Relaxed crystal structures

LuRu2B2 (Fddd), relaxed in r2SCAN:
{"group": "Fddd", "origin": 2, "cell": {"a": 6.699, "b": 8.751, "c": 9.48}, "sites": [["Lu", "8a", 0.125, 0.125, 0.125], ["Ru", "16g", 0.125, 0.125, 0.4844], ["B", "16f", 0.125, 0.4317, 0.125]]}
